Relaxed structures: I-42m Cu2CdGeSe4(001) on C2/m Al2O3(100)

1 cell of Cu2CdGeSe4(001) on 2 of Al2O3(100), with [100] along [001]; the film is strained by +0.9% and −2.5% in the plane and +1.2% along its normal. The learned potential PET-MAD placed the film on the substrate, for up to three pairs of terminations. DFT then relaxed up to 6 Å on each side of the interface, with the rest of the substrate held and the rest of the film rigid, and the same atoms of each slab alone.

The interface (32 Al, 4 Cd, 8 Cu, 4 Ge, 48 O and 16 Se atoms), relaxed in r2SCAN+rVV10:
112
Lattice="0 5.6097 0 -5.8057 0 0 0 0 57.6" pbc="T T F"
O -4.354 1.139 7.021
O -1.451 1.139 7.021
O -4.355 4.311 7.045
O -1.452 4.311 7.045
Al -2.902 5.534 7.279
Al 0 5.534 7.279
Al -4.354 2.719 7.859
Al -1.451 2.719 7.859
O -5.805 2.703 8.874
O -2.902 2.703 8.874
O -5.805 5.559 9.098
O -2.902 5.559 9.098
Al -4.354 5.522 10.065
Al -1.451 5.522 10.065
Al -5.805 2.798 10.756
Al -2.902 2.798 10.756
O -4.354 3.965 10.848
O -1.451 3.965 10.848
O -4.353 1.454 10.954
O -1.451 1.454 10.954
O -2.903 2.636 12.702
O 0 2.636 12.702
O -2.903 0.106 12.83
O 0 0.106 12.83
Al -4.354 1.284 12.872
Al -1.451 1.284 12.872
Al -2.903 4.162 13.64
Al 0 4.162 13.64
O -4.354 4.113 14.622
O -1.451 4.113 14.622
O -4.354 1.406 14.73
O -1.451 1.406 14.73
Al -2.903 1.357 15.712
Al 0 1.357 15.712
Al -4.354 4.235 16.48
Al -1.451 4.235 16.48
O -2.903 5.413 16.522
O 0 5.413 16.522
O -2.903 2.883 16.65
O 0 2.883 16.65
O -4.354 4.061 18.404
O -1.451 4.061 18.404
O -4.354 1.531 18.532
O -1.451 1.531 18.532
Al -2.903 2.709 18.573
Al 0 2.709 18.573
Al -4.354 5.587 19.342
Al -1.451 5.587 19.342
O -2.903 5.538 20.323
O 0 5.538 20.323
O -2.903 2.831 20.432
O 0 2.831 20.432
Al -4.354 2.782 21.414
Al -1.451 2.782 21.414
Al -2.903 0.05 22.182
Al 0 0.05 22.182
O -4.354 1.228 22.224
O -1.451 1.228 22.224
O -4.354 4.308 22.352
O -1.451 4.308 22.352
O -5.803 5.486 24.111
O -2.905 5.485 24.104
O -5.803 2.97 24.228
O -2.904 2.971 24.217
Al -4.353 4.142 24.296
Al -1.452 4.139 24.295
Al -5.797 1.414 25.019
Al -2.91 1.414 25.001
O -4.345 1.378 25.993
O -1.459 1.376 25.963
O -4.347 4.24 26.178
O -1.457 4.239 26.169
Al -2.899 4.204 27.183
Al -0.002 4.23 27.175
Al -4.372 1.417 27.84
Al -1.435 1.418 27.773
O -0.006 0.195 27.995
O -2.893 2.626 28.014
O -0.011 2.645 27.971
O -2.89 0.164 28.059
Cu -2.735 0.016 30.378
Se -4.406 1.494 30.849
Se -0.98 4.259 30.802
Ge -5.638 0.063 32.344
Cd -2.687 2.916 32.307
Se -1.163 1.373 33.843
Se -4.277 4.388 33.842
Cu -2.719 0.073 35.1
Cu -5.619 2.879 35.126
Se -4.052 1.581 36.389
Se -1.381 4.179 36.389
Cd -5.619 0.075 37.898
Ge -2.716 2.88 37.898
Se -1.381 1.581 39.408
Se -4.053 4.178 39.408
Cu -2.717 0.074 40.704
Cu -5.62 2.879 40.678
Se -4.283 1.374 41.974
Se -1.149 4.385 41.974
Ge -5.619 0.075 43.483
Cd -2.716 2.88 43.483
Se -1.15 1.374 44.992
Se -4.284 4.385 44.992
Cu -2.717 0.074 46.262
Cu -5.619 2.879 46.288
Se -4.067 1.578 47.543
Se -1.367 4.182 47.543
Ge -2.717 2.878 49.041
Cd -5.621 0.074 49.118
Se -1.543 1.481 50.584
Cu -5.616 2.892 50.616
Se -3.874 4.29 50.581

The strained slab of I-42m Cu2CdGeSe4(001) alone (4 Cd, 8 Cu, 4 Ge and 16 Se atoms), relaxed in r2SCAN+rVV10:
32
Lattice="0 5.6097 0 -5.8057 0 0 0 0 33.6" pbc="T T F"
Cu -2.712 0.08 6.846
Se -4.448 1.487 6.895
Se -0.975 4.284 6.895
Cd -2.712 2.886 8.38
Ge -5.615 0.081 8.45
Se -1.159 1.383 9.947
Se -4.267 4.387 9.947
Cu -2.713 0.08 11.203
Cu -5.616 2.885 11.235
Se -4.05 1.585 12.497
Se -1.378 4.183 12.497
Cd -5.617 0.08 14.006
Ge -2.714 2.884 14.006
Se -1.379 1.585 15.515
Se -4.051 4.183 15.515
Cu -2.714 0.079 16.811
Cu -5.617 2.884 16.785
Se -4.281 1.378 18.081
Se -1.147 4.39 18.081
Ge -5.617 0.079 19.591
Cd -2.714 2.884 19.591
Se -1.148 1.378 21.1
Se -4.282 4.39 21.1
Cu -2.715 0.079 22.37
Cu -5.617 2.884 22.396
Se -4.065 1.582 23.651
Se -1.365 4.186 23.65
Ge -2.714 2.883 25.149
Cd -5.619 0.078 25.226
Se -1.54 1.486 26.691
Cu -5.614 2.897 26.724
Se -3.872 4.295 26.689
